Relaxed surfaces of ZnBiAlTe2Mg (P3m1)

Miller indices refer to the conventional cell with roughly a = 4.4 Å, c = 11.0 Å. A slab's termination, or an adsorbate's site, needn't be the most stable one. Unless it was free, the lattice is the bulk crystal's, which may come from another functional.

A (11-20) slab (5 Al, 5 Bi, 5 Mg, 10 Te and 5 Zn atoms), relaxed in r2SCAN+rVV10:
30
Lattice="7.6874 0 0 0 10.9444 0 0 0 23.3367" pbc="T T F"
Bi 7.556 2.779 6.877
Te 2.512 6.212 6.959
Te 5.159 10.113 7.202
Mg 4.857 7.465 7.649
Al 2.221 3.72 7.77
Zn 7.445 0.304 7.873
Al 6.579 3.502 9.337
Mg 1.39 7.214 9.311
Te 6.5 6.2 9.431
Zn 3.951 10.832 9.434
Bi 3.984 2.607 9.467
Te 1.399 9.982 9.5
Bi 0.079 2.642 11.668
Al 2.662 3.559 11.668
Te 2.617 6.261 11.668
Mg 5.23 7.235 11.668
Te 5.22 10.009 11.668
Zn 0.1 10.866 11.668
Te 1.399 9.982 13.837
Bi 3.984 2.607 13.87
Te 6.5 6.2 13.906
Zn 3.951 10.832 13.903
Al 6.579 3.502 14
Mg 1.39 7.214 14.026
Zn 7.445 0.304 15.464
Al 2.221 3.72 15.567
Mg 4.857 7.465 15.688
Te 5.159 10.113 16.135
Te 2.512 6.212 16.378
Bi 7.556 2.779 16.459

A (01-14) slab (5 Al, 5 Bi, 5 Mg, 10 Te and 5 Zn atoms), relaxed in r2SCAN+rVV10 with the first 6 atoms held:
30
Lattice="4.4383 0 0 0 18.8724 0 0 0 23.4977" pbc="T T F"
Mg 2.219 9.46 11.708
Te 0 14.192 11.688
Zn 2.219 15.736 11.729
Bi 0 1.557 11.763
Al 2.219 3.124 11.77
Te 0 7.815 11.81
Bi 0 13.928 6.899
Te 0 1.187 7.09
Te 0 8.049 7.225
Al 2.219 15.244 7.727
Mg 2.219 2.487 7.907
Zn 2.219 9.215 7.982
Mg 0 6.364 9.402
Zn 0 12.812 9.355
Te 2.219 4.683 9.54
Bi 2.219 17.269 9.537
Al 0 18.833 9.476
Te 2.219 11.221 9.593
Te 2.219 17.343 13.868
Bi 2.219 4.704 14.005
Te 2.219 11.027 14.025
Zn 0 18.847 13.983
Al 0 6.292 14.069
Mg 0 12.766 14.089
Zn 2.219 2.542 15.595
Al 2.219 8.979 15.637
Mg 2.219 15.423 15.803
Te 0 1.323 16.252
Bi 0 7.686 16.477
Te 0 14.048 16.519

A (01-13) slab (5 Al, 5 Bi, 5 Mg, 10 Te and 5 Zn atoms), relaxed in r2SCAN+rVV10 with the first 10 atoms held:
30
Lattice="4.4383 0 0 -2.2192 15.898 0 0 0 27.0466" pbc="T T F"
Te 0 8.037 11.748
Mg 2.219 9.68 11.878
Te 0 14.369 12.522
Zn 2.219 15.892 12.779
Bi 2.219 4.636 13.471
Al 0 6.187 13.698
Te 2.219 10.825 14.394
Mg 0 12.468 14.524
Te 0 1.259 15.168
Zn 2.219 2.782 15.425
Te 0 8.84 7.374
Bi 0 14.858 7.773
Zn 2.219 9.872 8.234
Al 0 0.122 8.809
Te 2.219 5.081 8.885
Mg 0 6.701 9.183
Zn 0 13.317 9.977
Te 2.219 11.737 10.058
Bi 0 1.889 10.886
Al 2.219 3.467 10.917
Bi 0 7.591 16.072
Al 2.219 9.124 16.474
Te 0 13.711 17.032
Mg 2.219 15.398 17.316
Zn 0 5.386 17.465
Te 2.219 4.04 17.888
Al 0 11.506 18.416
Bi 2.219 10.113 19.074
Mg 2.219 1.757 19.399
Te 0 0.351 19.957

A (10-12) slab (10 Al, 10 Bi, 10 Mg, 20 Te and 10 Zn atoms), relaxed in r2SCAN+rVV10 with the first 30 atoms held:
60
Lattice="8.8767 0 0 4.4383 13.3745 0 0 0 30.2307" pbc="T T F"
Te 4.438 11.185 11.92
Te 8.877 11.185 11.92
Bi 4.438 2.221 11.953
Bi 8.877 2.221 11.953
Te 4.438 6.605 12.006
Te 8.877 6.605 12.006
Al 2.219 2.219 13.521
Al 6.657 2.219 13.521
Zn 2.219 6.635 13.55
Zn 6.657 6.635 13.55
Mg 6.657 11.073 13.565
Mg 11.096 11.073 13.565
Te 2.219 0.02 15.066
Te 6.657 0.02 15.066
Bi 2.219 4.431 15.099
Bi 6.657 4.431 15.099
Te 6.657 8.814 15.151
Te 11.096 8.814 15.151
Al 4.438 4.429 16.666
Al 8.877 4.429 16.666
Zn 4.438 8.845 16.695
Zn 8.877 8.845 16.695
Mg 4.438 13.282 16.71
Mg 8.877 13.282 16.71
Te 4.438 2.229 18.211
Te 8.877 2.229 18.211
Bi 4.438 6.64 18.244
Bi 8.877 6.64 18.244
Te 4.438 11.023 18.297
Te 8.877 11.023 18.297
Te 11.094 8.766 8.627
Bi 6.659 13.02 8.584
Bi 6.659 0.462 8.7
Zn 2.221 2.233 8.687
Te 6.656 8.897 8.682
Al 11.096 11.264 8.739
Te 6.657 4.176 8.808
Te 2.218 4.736 8.849
Mg 6.658 6.549 9.975
Al 0.095 0.017 10.321
Al 4.346 0.019 10.32
Zn 4.423 4.34 10.317
Zn 8.889 4.339 10.316
Mg 4.475 8.919 10.334
Mg 8.837 8.919 10.333
Zn 6.682 10.842 19.849
Zn 11.071 10.843 19.849
Al 6.732 6.639 19.917
Al 11.021 6.639 19.918
Mg 2.139 2.156 19.961
Mg 6.738 2.158 19.961
Mg 4.438 4.538 20.336
Al 8.873 8.759 21.448
Zn 4.438 13.074 21.409
Te 6.882 13.133 21.373
Te 10.871 13.135 21.373
Te 2.044 4.471 21.505
Te 6.831 4.472 21.505
Bi 6.286 8.794 21.622
Bi 11.461 8.794 21.623
